Relaxed crystal structures

MnCuZnP2 (Immm), relaxed in r2SCAN+rVV10:
{"group": "Immm", "cell": {"a": 2.75, "b": 2.92, "c": 33.003}, "sites": [["Mn", "4i", 0, 0, 0.071], ["Cu", "4i", 0, 0, 0.2281], ["Zn", "4i", 0, 0, 0.3161], ["P", "4i", 0, 0, 0.3877], ["P", "4i", 0, 0, 0.4661]]}

MnCuZnP2 (P3m1), relaxed in r2SCAN+rVV10:
{"group": "P3m1", "cell": {"a": 3.778, "c": 6.178}, "sites": [["Mn", "1a", 0, 0, 0], ["P", "1b", "1/3", "2/3", 0.2456], ["P", "1c", "2/3", "1/3", 0.7866], ["Cu", "1b", "1/3", "2/3", 0.6398], ["Zn", "1c", "2/3", "1/3", 0.3976]]}

MnCuZnP2 (Pmmn), relaxed in r2SCAN+rVV10:
{"group": "Pmmn", "origin": 2, "cell": {"a": 3.929, "b": 3.97, "c": 10.482}, "sites": [["Mn", "2a", 0.25, 0.25, 0.0038], ["Cu", "2a", 0.25, 0.25, 0.7502], ["Zn", "2a", 0.25, 0.25, 0.4872], ["P", "2b", 0.25, 0.75, 0.1284], ["P", "2b", 0.25, 0.75, 0.6383]]}

CuZnP (F-43m), no spin, relaxed in r2SCAN+rVV10:
{"group": "F-43m", "cell": {"a": 5.607}, "sites": [["P", "4a", 0, 0, 0], ["Cu", "4c", 0.25, 0.25, 0.25], ["Zn", "4d", 0.75, 0.75, 0.75]]}

MnP2 (Pnnm), relaxed in r2SCAN+rVV10:
{"group": "Pnnm", "cell": {"a": 5.073, "b": 5.83, "c": 2.726}, "sites": [["Mn", "2a", 0, 0, 0], ["P", "4g", 0.1672, 0.3745, 0]]}

MnCuZnP2 (P21), relaxed in r2SCAN+rVV10:
{"group": "P2_1", "cell": {"a": 5.44, "b": 5.845, "c": 35.927, "beta": 88.53}, "sites": [["Mn", "2a", 0.7504, 0.197, 0.0226], ["Mn", "2a", 0.2503, 0.2863, 0.0225], ["P", "2a", 0.9463, 0.5703, 0.0234], ["P", "2a", 0.447, 0.9124, 0.0233], ["Mn", "2a", 0.2338, 0.6982, 0.0695], ["Mn", "2a", 0.7343, 0.7851, 0.0696], ["P", "2a", 0.0379, 0.0726, 0.0685], ["P", "2a", 0.5368, 0.4107, 0.0685], ["Mn", "2a", 0.7369, 0.1984, 0.1139], ["Mn", "2a", 0.2379, 0.283, 0.1146], ["P", "2a", 0.9315, 0.5668, 0.116], ["P", "2a", 0.4307, 0.9164, 0.1155], ["Mn", "2a", 0.2139, 0.6988, 0.1641], ["Mn", "2a", 0.7111, 0.7849, 0.1632], ["P", "2a", 0.014, 0.0653, 0.1596], ["P", "2a", 0.5317, 0.4185, 0.1593], ["P", "2a", 0.9685, 0.5387, 0.224], ["P", "2a", 0.4575, 0.9143, 0.2209], ["Cu", "2a", 0.7301, 0.2166, 0.2059], ["Zn", "2a", 0.2476, 0.2595, 0.2046], ["Zn", "2a", 0.2834, 0.6576, 0.2669], ["Zn", "2a", 0.8155, 0.8713, 0.2541], ["Cu", "2a", 0.3766, 0.1811, 0.2706], ["Cu", "2a", 0.8628, 0.2868, 0.2724], ["P", "2a", 1.0551, -0.0154, 0.3056], ["P", "2a", 0.5545, 0.4708, 0.3074], ["Zn", "2a", 0.2903, 0.2485, 0.3465], ["Cu", "2a", 0.801, 0.2098, 0.3455], ["Cu", "2a", 0.282, 0.7159, 0.3427], ["Zn", "2a", 0.7826, 0.745, 0.3436], ["P", "2a", 0.0064, 0.4842, 0.3841], ["P", "2a", 0.5068, -0.0266, 0.3838], ["Cu", "2a", 0.2667, 0.2413, 0.422], ["Zn", "2a", 0.7636, 0.2173, 0.4217], ["Zn", "2a", 0.2652, 0.7158, 0.4229], ["Cu", "2a", 0.7634, 0.74, 0.4229], ["P", "2a", 0.0187, -0.0175, 0.461], ["P", "2a", 0.5194, 0.4751, 0.4616], ["Zn", "2a", 0.2492, 0.24, 0.5005], ["Cu", "2a", 0.7514, 0.2152, 0.5006]]}

MnCuZnP2 (Pm), relaxed in r2SCAN+rVV10:
{"group": "Pm", "cell": {"a": 5.885, "b": 2.768, "c": 16.996, "beta": 85.06}, "sites": [["Mn", "1a", 0, 0, 0], ["Mn", "1b", 0.467, 0.5, 0.1478], ["Mn", "1a", 0.9294, 0, 0.298], ["Mn", "1b", 0.3885, 0.5, 0.4464], ["P", "1a", 0.3698, 0, 0.0477], ["P", "1a", 0.6435, 0, 0.9483], ["P", "1b", 0.0806, 0.5, 0.1983], ["P", "1b", 0.8498, 0.5, 0.1017], ["P", "1a", 0.2896, 0, 0.3445], ["P", "1a", 0.5681, 0, 0.2475], ["P", "1b", 0.0043, 0.5, 0.4966], ["P", "1b", 0.7811, 0.5, 0.3975], ["Zn", "1a", 0.4397, 0, 0.5733], ["Cu", "1a", 0.8693, 0, 0.5976], ["Zn", "1b", 0.1426, 0.5, 0.6716], ["Zn", "1b", 0.6078, 0.5, 0.6906], ["Cu", "1a", 0.8796, 0, 0.7644], ["Cu", "1a", 0.318, 0, 0.7722], ["Zn", "1b", 0.0843, 0.5, 0.8706], ["Cu", "1b", 0.5751, 0.5, 0.8466]]}

MnCuZnP2 (P42/nmc), relaxed in r2SCAN+rVV10:
{"group": "P4_2/nmc", "origin": 1, "cell": {"a": 7.669, "c": 11.358}, "sites": [["Zn", "8g", 0, 0.2326, 0.1233], ["Mn", "8g", 0, 0.2603, 0.3778], ["Cu", "8g", 0, 0.2542, 0.628], ["P", "4c", 0, 0, 0.2614], ["P", "4d", 0, 0.5, 0.2469], ["P", "8f", 0.2519, 0.2519, 0]]}

MnCuZnP2 (P1), relaxed in r2SCAN+rVV10:
{"group": "P1", "cell": {"a": 5.32, "b": 5.8, "c": 37.232, "alpha": 91.69, "beta": 91.19, "gamma": 90.12}, "sites": [["Mn", "1a", 0.755, 0.197, 0.8549], ["Mn", "1a", 0.2556, 0.2845, 0.8531], ["Mn", "1a", 0.2507, 0.693, 0.9006], ["Mn", "1a", 0.7503, 0.8078, 0.9001], ["Mn", "1a", 0.7656, 0.2056, 0.9423], ["Mn", "1a", 0.2656, 0.3111, 0.9426], ["Mn", "1a", 0.2613, 0.7081, 0.985], ["Mn", "1a", 0.7613, 0.8236, 0.985], ["Mn", "1a", 0.7778, 0.2206, 0.0276], ["Mn", "1a", 0.2773, 0.3272, 0.0274], ["Mn", "1a", 0.2735, 0.7244, 0.0697], ["Mn", "1a", 0.7738, 0.8407, 0.0697], ["Mn", "1a", 0.7952, 0.2389, 0.1127], ["Mn", "1a", 0.2893, 0.3408, 0.1133], ["Mn", "1a", 0.2742, 0.7506, 0.1563], ["Mn", "1a", 0.7799, 0.8509, 0.151], ["P", "1a", 0.9456, 0.5585, 0.8595], ["P", "1a", 0.4397, 0.9271, 0.8597], ["P", "1a", 0.0653, 0.0686, 0.8988], ["P", "1a", 0.5627, 0.4312, 0.899], ["P", "1a", 0.9531, 0.5805, 0.9425], ["P", "1a", 0.4524, 0.9371, 0.9426], ["P", "1a", 0.0818, 0.0835, 0.9848], ["P", "1a", 0.5821, 0.4483, 0.9849], ["P", "1a", 0.9651, 0.597, 0.0275], ["P", "1a", 0.4631, 0.9527, 0.0275], ["P", "1a", 0.096, 0.0993, 0.0702], ["P", "1a", 0.5937, 0.465, 0.0702], ["P", "1a", 0.9741, 0.6095, 0.1118], ["P", "1a", 0.4798, 0.9707, 0.112], ["P", "1a", 0.0884, 0.1269, 0.1591], ["P", "1a", 0.6176, 0.4811, 0.1542], ["P", "1a", 0.8422, 0.6258, 0.2024], ["P", "1a", 0.5386, 0.8893, 0.2034], ["P", "1a", 0.9851, 0.0094, 0.2659], ["P", "1a", 0.4333, 0.4826, 0.2685], ["P", "1a", 0.9564, 0.5097, 0.3417], ["P", "1a", 0.4661, -0.003, 0.3436], ["P", "1a", 0.9749, 0.0136, 0.4187], ["P", "1a", 0.4662, 0.5181, 0.4199], ["P", "1a", 0.9764, 0.5267, 0.4947], ["P", "1a", 0.4898, 0.0292, 0.4967], ["P", "1a", 1.0026, 0.0442, 0.571], ["P", "1a", 0.5002, 0.5391, 0.5729], ["P", "1a", 0.9989, 0.5713, 0.6455], ["P", "1a", 0.5041, 0.0483, 0.6507], ["P", "1a", 0.0218, 0.0451, 0.8029], ["P", "1a", 0.5435, 0.426, 0.8098], ["Zn", "1a", 0.1674, 0.2805, 0.2194], ["Zn", "1a", 0.6778, 0.2305, 0.2331], ["Cu", "1a", 0.2027, 0.7324, 0.2338], ["Zn", "1a", 0.2135, 0.2467, 0.3087], ["Zn", "1a", 0.7106, 0.2352, 0.3056], ["Zn", "1a", 0.7119, 0.7523, 0.3012], ["Zn", "1a", 0.7162, 0.2616, 0.3823], ["Zn", "1a", 0.7164, 0.7529, 0.3817], ["Zn", "1a", 0.2161, 0.7546, 0.3806], ["Zn", "1a", 0.727, 0.7774, 0.4579], ["Zn", "1a", 0.2269, 0.7782, 0.4591], ["Zn", "1a", 0.2284, 0.2693, 0.4576], ["Zn", "1a", 0.2425, 0.7798, 0.535], ["Zn", "1a", 0.2416, 0.2955, 0.5326], ["Zn", "1a", 0.7433, 0.2894, 0.5347], ["Zn", "1a", 0.2532, 0.2946, 0.6082], ["Cu", "1a", 0.7496, 0.2742, 0.6094], ["Zn", "1a", 0.7452, 0.8103, 0.6069], ["Cu", "1a", 0.2624, 0.3367, 0.6758], ["Cu", "1a", 0.7502, 0.3361, 0.6769], ["Cu", "1a", 0.2596, 0.7925, 0.683], ["Cu", "1a", 0.7536, 0.791, 0.6849], ["Cu", "1a", 0.5078, 0.5373, 0.7265], ["Cu", "1a", 1.0167, 0.0982, 0.717], ["Cu", "1a", 1.0165, 0.5388, 0.7238], ["Cu", "1a", 0.5065, 0.094, 0.717], ["Cu", "1a", 0.7727, 0.8423, 0.7552], ["Cu", "1a", 0.2689, 0.8469, 0.7569], ["Cu", "1a", 0.7695, 0.2829, 0.7649], ["Cu", "1a", 0.254, 0.3003, 0.768], ["Cu", "1a", 0.2306, 0.6888, 0.8174], ["Cu", "1a", 0.7297, 0.7815, 0.8198]]}

MnCuZnP2 (P2/m), relaxed in r2SCAN+rVV10:
{"group": "P2/m", "cell": {"a": 6.562, "b": 3.787, "c": 6.153, "beta": 90.78}, "sites": [["Mn", "1a", 0, 0, 0], ["Mn", "1e", 0.5, 0.5, 0], ["P", "2m", 0.3372, 0, 0.2344], ["P", "2n", 0.8313, 0.5, 0.2268], ["Cu", "2m", 0.3334, 0, 0.6241], ["Zn", "2n", 0.8292, 0.5, 0.6207]]}

MnCuZnP2 (Cm), relaxed in r2SCAN+rVV10:
{"group": "Cm", "cell": {"a": 14.861, "b": 3.647, "c": 8.769, "beta": 101.28}, "sites": [["P", "2a", 0.6346, 0, 0.49], ["P", "2a", 0.6969, 0, 0.1632], ["P", "2a", 0.9635, 0, 0.1578], ["P", "2a", 0.3695, 0, 0.4905], ["P", "2a", 0.2944, 0, 0.8331], ["P", "2a", 0.0269, 0, 0.8238], ["Mn", "2a", 0.1274, 0, 0.2936], ["Mn", "2a", 0.8632, 0, 0.6926], ["Mn", "2a", 0.4581, 0, -0.0357], ["Cu", "2a", 0.8101, 0, 0.0026], ["Zn", "2a", 0.1728, 0, 0.9785], ["Zn", "2a", 0.8447, 0, 0.3125], ["Cu", "2a", 0.2271, 0, 0.5741], ["Cu", "2a", 0.4862, 0, 0.3315], ["Zn", "2a", 0.5216, 0, 0.6438]]}

MnCuZnP2 (Cm), relaxed in r2SCAN+rVV10:
{"group": "Cm", "cell": {"a": 13.668, "b": 3.63, "c": 6.832, "beta": 113.82}, "sites": [["P", "2a", 0.6131, 0, 0.4874], ["P", "2a", 0.1177, 0, 0.9922], ["P", "2a", 0.8769, 0, 0.021], ["P", "2a", 0.3855, 0, 0.5319], ["Mn", "2a", 0.4809, 0, 0.9265], ["Mn", "2a", 0.0233, 0, 0.606], ["Cu", "2a", 0.0582, 0, 0.2604], ["Cu", "2a", 0.6842, 0, 0.8665], ["Zn", "2a", 0.8013, 0, 0.636], ["Zn", "2a", 0.3086, 0, 0.1603]]}

MnCuZnP2 (C2/m), relaxed in r2SCAN+rVV10:
{"group": "C2/m", "cell": {"a": 14.101, "b": 3.606, "c": 6.875, "beta": 115.53}, "sites": [["Mn", "4i", 0.7259, 0, 0.1492], ["Cu", "4i", 0.3173, 0, 0.5138], ["Zn", "4i", 0.0524, 0, 0.8463], ["P", "4i", 0.3651, 0, 0.2399], ["P", "4i", 0.1287, 0, 0.2501]]}

MnCuZnP2 (Pmc21), relaxed in r2SCAN+rVV10:
{"group": "Pmc2_1", "cell": {"a": 3.761, "b": 6.235, "c": 13.243}, "sites": [["P", "2a", 0, 0.9723, 0.016], ["P", "2b", 0.5, 0.0184, 0.2691], ["P", "2a", 0, 0.5346, 0.1838], ["P", "2b", 0.5, 0.5639, 0.4282], ["Mn", "2b", 0.5, 0.2338, 0.6313], ["Mn", "2a", 0, 0.2339, 0.8476], ["Zn", "2a", 0, 0.1537, 0.1714], ["Cu", "2b", 0.5, 0.4038, 0.2685], ["Zn", "2b", 0.5, 0.1723, 0.4299], ["Cu", "2a", 0, 0.4307, 0.5103]]}

MnCuZnP2 (Pm), relaxed in r2SCAN+rVV10:
{"group": "Pm", "cell": {"a": 6.821, "b": 3.644, "c": 6.264, "beta": 95.37}, "sites": [["P", "1b", 0.628, 0.5, 0.225], ["P", "1a", 0.1331, 0, 0.2405], ["P", "1a", 0.8498, 0, 0.7581], ["P", "1b", 0.3608, 0.5, 0.7704], ["Mn", "1b", 0.0551, 0.5, 0.9666], ["Mn", "1a", 0.4237, 0, 0.0432], ["Cu", "1a", 0.8041, 0, 0.1194], ["Cu", "1b", 0.3247, 0.5, 0.3775], ["Zn", "1a", 0.1532, 0, 0.6195], ["Zn", "1b", 0.6684, 0.5, 0.6032]]}

MnCuZnP2 (Pnma), relaxed in r2SCAN+rVV10:
{"group": "Pnma", "cell": {"a": 13.435, "b": 3.752, "c": 6.139}, "sites": [["Mn", "4c", 0.6271, 0.25, -0.0138], ["Cu", "4c", 0.8032, 0.25, 0.134], ["Zn", "4c", 0.9479, 0.25, 0.8714], ["P", "4c", 0.7828, 0.25, 0.7421], ["P", "4c", 0.963, 0.25, 0.2728]]}

MnCuZnP2 (Pnma), relaxed in r2SCAN+rVV10:
{"group": "Pnma", "cell": {"a": 13.733, "b": 3.582, "c": 6.187}, "sites": [["Mn", "4c", 0.5874, 0.25, 0.0121], ["Zn", "4c", 0.7891, 0.25, 0.059], ["Cu", "4c", 0.9613, 0.25, 0.8676], ["P", "4c", 0.8131, 0.25, 0.68], ["P", "4c", 0.9404, 0.25, 0.2499]]}

MnCuZnP2 (P21/c), relaxed in r2SCAN+rVV10:
{"group": "P2_1/c", "cell": {"a": 35.367, "b": 5.842, "c": 5.223, "beta": 92.82}, "sites": [["Mn", "4e", 0.0226, 0.1957, 0.0116], ["Mn", "4e", 0.0679, 0.6952, 0.5193], ["Mn", "4e", 0.113, 0.1962, 0.0427], ["Mn", "4e", 0.1581, 0.6915, 0.5418], ["Cu", "4e", 0.2016, 0.1847, 0.0786], ["Cu", "4e", 0.3067, 0.2449, 0.451], ["Cu", "4e", 0.452, 0.7489, 0.4837], ["Cu", "4e", 0.453, 0.2489, 0.9842], ["Zn", "4e", 0.2662, 0.642, 0.0887], ["Zn", "4e", 0.3445, 0.5608, 0.6986], ["Zn", "4e", 0.4054, 0.0148, 0.7156], ["Zn", "4e", 0.5002, 0.0004, 0.2505], ["P", "4e", 0.0226, 0.5697, 0.1937], ["P", "4e", 0.0676, 0.0691, 0.337], ["P", "4e", 0.1129, 0.5706, 0.2242], ["P", "4e", 0.1583, 0.0576, 0.3789], ["P", "4e", 0.203, 0.5621, 0.2337], ["P", "4e", 0.2631, 0.0413, 0.1745], ["P", "4e", 0.3404, 0.5263, 0.2068], ["P", "4e", 0.4154, 0.001, 0.2225]]}
